Relaxed structures from a DFT study of the aqueous cleavage of the Sn-O bond of Sn(OH)2F-OSn(OH)3 (a cluster model of SnO2) by HF with H3O⁺; 3 further explicit waters, its parts already together

They can include metastable forms and fragments. Learned potentials proposed many of the starting structures.

The reactants' complex (2 F, 15 H, 10 O and 2 Sn atoms, charge +1, singlet), relaxed in B3LYP-D4 in a continuum of water:
29
pbc="F F F"
O -0.063 0.215 -2.504
Sn -0.137 -1.253 -0.949
O 1.722 -2.023 -1.299
O -1.244 -2.517 -2.016
O 0.793 0.237 0.19
Sn 0.261 1.22 2.005
O 2.012 2.134 1.904
O -1.327 1.826 0.918
F -0.369 2.143 3.668
F 3.421 -0.484 -0.553
O -0.356 -2.345 0.905
O -0.575 2.559 -1.639
O 0.077 -0.626 2.772
O -2.002 -0.312 -0.39
H -0.611 0.012 -3.283
H 1.837 -2.339 -2.211
H -0.734 -3.308 -2.257
H 2.137 2.731 2.66
H -1.905 0.55 0.135
H 0.212 -3.131 0.986
H -0.4 -0.648 3.618
H -1.973 2.348 1.424
H -0.194 -1.758 1.728
H 2.772 -1.182 -0.916
H -0.894 2.415 -0.716
H 1.761 0.246 0.031
H -1.307 2.992 -2.105
H -0.29 1.179 -2.2
H -2.623 -0.883 0.095

The products' complex (2 F, 15 H, 10 O and 2 Sn atoms, charge +1, singlet), relaxed in B3LYP-D4 in a continuum of water:
29
pbc="F F F"
O -1.495 -1.471 -0.603
Sn 0.491 -1.593 -1.425
O 0.663 -3.552 -0.987
O 1.373 -1.035 0.32
O -0.147 -1.684 -3.326
Sn -1.098 1.777 1.633
O -2.322 0.651 0.48
O 0.266 2.16 0.188
F -2.074 1.432 3.332
F -2.084 3.487 1.358
O 0.371 0.532 -1.749
O 0.033 0.036 2.162
O 0.279 2.852 3.015
O 2.569 -1.468 -2.27
H -1.714 -2.192 0.012
H 0.429 -4.108 -1.747
H 1.896 -1.762 0.695
H -2.884 1.176 -0.112
H 3.178 -0.869 -1.801
H -0.115 3.101 3.871
H 0.698 3.658 2.662
H 1.158 2.351 0.522
H -0.305 0.811 -2.39
H 0.568 -0.426 1.395
H 0.33 1.179 -0.943
H -0.403 -2.591 -3.558
H -0.456 -0.653 2.642
H -1.816 -0.583 -0.166
H 2.61 -1.219 -3.211

An intermediate (2 F, 15 H, 10 O and 2 Sn atoms, charge +1, singlet), relaxed in B3LYP-D4 in a continuum of water:
29
pbc="F F F"
O 1.868 -1.633 0.749
Sn 1.481 0.52 0.636
O 3 0.869 1.892
O 0.064 0.424 2.103
O 0.094 -0.193 -0.798
Sn -1.582 -1.455 -0.694
O -2.702 0.276 -1.298
O -1.992 -0.736 1.281
F -3.275 -2.482 -0.588
F -1.341 -1.927 -2.607
O 2.95 0.333 -1.043
O -1.66 2.497 -0.59
O -0.315 -2.839 0.051
O 1.003 2.348 -0.083
H 2.235 -1.929 1.6
H 3.851 0.896 1.426
H 0.403 0.028 2.922
H -2.939 0.306 -2.241
H 1.362 3.06 0.47
H 3.015 -0.551 -1.447
H 1.046 -2.204 0.546
H -1.175 -0.228 1.7
H 2.813 0.96 -1.776
H -1.8 3.211 -1.23
H -2.778 -0.169 1.366
H 0.054 0.397 -1.569
H -0.679 2.476 -0.417
H -0.732 -3.439 0.691
H -2.267 1.184 -1.051

An intermediate (2 F, 15 H, 10 O and 2 Sn atoms, charge +1, singlet), relaxed in B3LYP-D4 in a continuum of water:
29
pbc="F F F"
O 1.565 -1.567 0.296
Sn 1.473 0.393 0.77
O 2.907 0.282 2.158
O -0.183 0.163 2.111
O -0.176 0.231 -0.904
Sn -2.047 -1.248 -0.881
O -1.184 -1.925 -2.547
O -2.331 -0.444 0.955
F -3.123 0.176 -1.778
F -3.537 -2.558 -0.751
O 2.731 0.719 -1.02
O -0.858 2.63 -1.122
O -0.731 -2.636 0.121
O 1.151 2.372 0.623
H 2.203 -2.033 0.862
H 3.156 1.16 2.49
H -0.031 -0.483 2.823
H -1.539 -1.467 -3.326
H 1.013 2.754 1.506
H 3.209 1.568 -1.059
H 0.228 -2.272 0.233
H -1.096 -0.076 1.665
H 3.378 0.019 -1.222
H -0.188 2.831 -0.419
H -2.961 0.297 0.938
H 0.281 -0.011 -1.733
H -0.55 1.207 -1.066
H -1.038 -2.895 1.008
H -1.725 2.816 -0.728
